Relaxed structures: In0.375Ga0.625As/In0.5Al0.125Ga0.375As0.8125Sb0.1875 on InP(001)

Each layer is strained to the substrate's lattice, and an alloy is one quasirandom cell.

Bulk In0.5Al0.125Ga0.375As0.8125Sb0.1875, strained in its (001) plane (2 Al, 13 As, 6 Ga, 8 In and 3 Sb atoms), relaxed in r2SCAN+rVV10:
32
Lattice="8.3226 0 0 0 8.3226 0 0 0 12.0394" pbc="T T T"
In 8.283 0.061 0.78
In 8.304 4.121 0.802
In 4.205 0.138 0.889
Al 4.191 4.032 0.912
As 2.159 4.005 2.26
As 2.048 0.141 2.37
As 6.175 4.125 2.375
As 6.281 0.023 2.484
In 2.027 6.192 3.699
Ga 2.084 2.126 3.815
Ga 6.236 2.108 3.839
Ga 6.288 6.204 3.756
As 4.145 2.104 5.241
As 0.009 2.202 5.15
As 8.234 6.106 5.239
Sb 4.233 6.236 5.351
In 0.039 0.032 6.608
Ga 4.102 0.136 6.719
Al 8.293 4.105 6.695
Ga 4.187 4.042 6.786
As 2.052 4.121 8.051
As 2.144 0.044 8.156
As 6.268 4.011 8.164
Sb 6.167 0.116 8.283
In 2.046 6.212 9.635
In 6.287 6.104 9.737
In 2.105 2.123 9.754
Ga 6.229 2.195 9.827
As 8.237 2.108 11.198
As 4.259 2.214 11.312
As 0.032 6.239 11.307
Sb 4.134 6.144 11.437

A superlattice of the two layers (3 Al, 44 As, 24 Ga, 21 In and 4 Sb atoms), relaxed in r2SCAN:
96
Lattice="8.3226 0 0 0 8.3226 0 0 0 35.3021" pbc="T T T"
Ga 8.303 4.19 0.616
In 8.304 8.286 0.645
Ga 4.175 0.065 0.715
Ga 4.168 4.097 0.689
As 2.062 4.236 2.003
As 6.251 4.218 2.035
As 2.17 8.24 2.121
As 6.148 8.255 2.158
Ga 2.117 6.198 3.511
Ga 6.202 6.197 3.519
In 2.093 2.116 3.555
In 6.228 2.115 3.596
As 0.001 6.235 4.845
As 4.158 6.133 4.968
As 0.011 2.074 5.087
As 4.149 2.189 5.155
In 0.003 4.218 6.535
Ga 4.159 4.203 6.532
In 0.002 8.255 6.539
In 4.158 8.281 6.527
As 2.186 4.186 8.007
As 6.137 4.185 8.004
As 2.084 8.314 8.119
As 6.238 8.315 8.115
Ga 2.115 2.122 9.42
Ga 6.209 2.121 9.42
Ga 2.116 6.216 9.411
Ga 6.207 6.216 9.412
As 0.004 6.146 10.696
As 0.002 2.192 10.756
As 4.159 6.241 10.798
As 4.161 2.084 10.857
Ga 0.005 4.209 12.184
Ga 4.16 4.203 12.19
In 0.008 8.295 12.197
Ga 4.159 8.28 12.199
As 6.24 4.263 13.542
As 2.088 4.252 13.56
As 6.135 8.215 13.641
As 2.193 8.225 13.665
In 6.195 2.106 15.027
In 2.139 2.109 15.081
Ga 2.123 6.205 15.079
Ga 6.205 6.207 15.071
As 8.321 6.243 16.403
As 8.304 2.069 16.515
As 4.169 6.133 16.53
As 4.195 2.178 16.684
In 8.289 4.169 18.022
In 8.302 8.307 18.045
Al 4.188 4.186 18.063
In 4.184 8.285 18.086
As 2.169 4.083 19.448
As 2.065 0.084 19.611
As 6.15 4.176 19.569
As 6.261 8.307 19.691
Ga 2.104 2.143 20.968
Ga 6.212 2.114 21.001
In 2.021 6.184 20.987
Ga 6.289 6.204 20.999
As 0.009 2.21 22.308
As 4.142 2.114 22.438
As 8.22 6.109 22.492
Sb 4.244 6.239 22.6
In 0.033 0.058 23.816
Ga 4.101 0.153 23.937
Al 8.289 4.089 23.902
Ga 4.185 4.037 24.006
As 2.047 4.115 25.265
As 2.139 0.05 25.369
As 6.269 4.006 25.379
Sb 6.166 0.123 25.504
In 2.05 6.211 26.849
In 2.107 2.123 26.97
Ga 6.231 2.201 27.044
In 6.286 6.1 26.958
As 8.239 2.114 28.407
As 4.26 2.219 28.525
As 0.035 6.233 28.53
Sb 4.132 6.132 28.67
In 8.279 0.071 30.024
In 4.213 0.148 30.14
In 8.315 4.109 30.067
Al 4.187 4.012 30.188
As 2.046 0.173 31.605
As 2.158 3.973 31.552
As 6.183 4.101 31.637
As 6.287 0.038 31.737
In 2.025 6.219 32.895
Ga 6.29 6.202 32.973
Ga 2.082 2.096 33.138
Ga 6.246 2.102 33.137
As 8.244 6.14 34.427
As 0.001 2.172 34.502
Sb 4.226 6.25 34.53
As 4.164 2.074 34.562
